Relaxed structures: MoS2 on Mo0.75W0.25Te2

In the stack, the two sheets are strained by up to about 3% to share a cell.

The stack (Mo25S32Te24W3), relaxed in r2SCAN+rVV10:
84
Lattice="12.4866 0 0 -6.2433 10.8137 0 0 0 24.3372" pbc="T T F"
Te 2.081 -0.001 7.023
Te 8.324 0 7.023
Te -1.04 1.802 7.023
Te 5.204 1.802 7.02
Te 2.081 3.606 7.023
Te 8.324 3.605 7.023
Te -1.041 5.406 7.02
Te 5.202 5.406 7.023
Te -4.161 7.209 7.023
Te 2.082 7.208 7.023
Te -1.041 9.012 7.023
Te 5.203 9.012 7.02
Mo 6.241 0.004 8.798
Mo 3.126 1.803 8.794
W 9.366 1.803 8.795
Mo -0.002 3.608 8.798
Mo 6.241 3.6 8.798
Mo -3.118 5.407 8.798
W 3.121 5.407 8.801
Mo -0.002 7.206 8.794
Mo 6.242 7.213 8.794
W -3.122 9.011 8.799
Mo 3.126 9.011 8.798
Mo 6.241 10.81 8.798
Te 2.083 0.005 10.57
Te 8.326 0.005 10.57
Te 5.199 1.802 10.577
Te 11.443 1.802 10.574
Te 2.083 3.6 10.573
Te 8.326 3.6 10.573
Te -1.039 5.412 10.572
Te 5.205 5.412 10.57
Te 2.078 7.209 10.575
Te 8.321 7.209 10.574
Te -1.039 9.007 10.573
Te 5.204 9.007 10.576
S 0.314 1.973 14.206
S 3.43 1.972 14.202
S 6.557 1.973 14.206
S 9.673 1.972 14.202
S -1.252 4.672 14.213
S 1.87 4.68 14.207
S 4.991 4.672 14.213
S 8.113 4.68 14.208
S -2.808 7.38 14.206
S 0.308 7.379 14.202
S 3.435 7.38 14.206
S 6.551 7.379 14.202
S -4.374 10.078 14.213
S -1.252 10.086 14.207
S 1.87 10.078 14.213
S 4.992 10.086 14.207
Mo 0.31 0.17 15.782
Mo 3.431 0.17 15.782
Mo 6.554 0.17 15.782
Mo 9.674 0.17 15.782
Mo -1.251 2.872 15.782
Mo 1.871 2.875 15.781
Mo 4.993 2.872 15.782
Mo 8.115 2.875 15.781
Mo -2.811 5.577 15.782
Mo 0.309 5.577 15.782
Mo 3.432 5.577 15.782
Mo 6.553 5.577 15.782
Mo -4.372 8.278 15.782
Mo -1.25 8.282 15.781
Mo 1.871 8.278 15.782
Mo 4.993 8.282 15.781
S 0.31 1.973 17.355
S 3.432 1.972 17.354
S 6.553 1.973 17.355
S 9.675 1.972 17.354
S -1.251 4.675 17.356
S 1.871 4.676 17.355
S 4.992 4.675 17.356
S 8.114 4.676 17.355
S -2.812 7.38 17.355
S 0.311 7.379 17.354
S 3.431 7.38 17.355
S 6.554 7.379 17.354
S -4.373 10.081 17.356
S -1.251 10.083 17.355
S 1.871 10.081 17.356
S 4.992 10.083 17.355
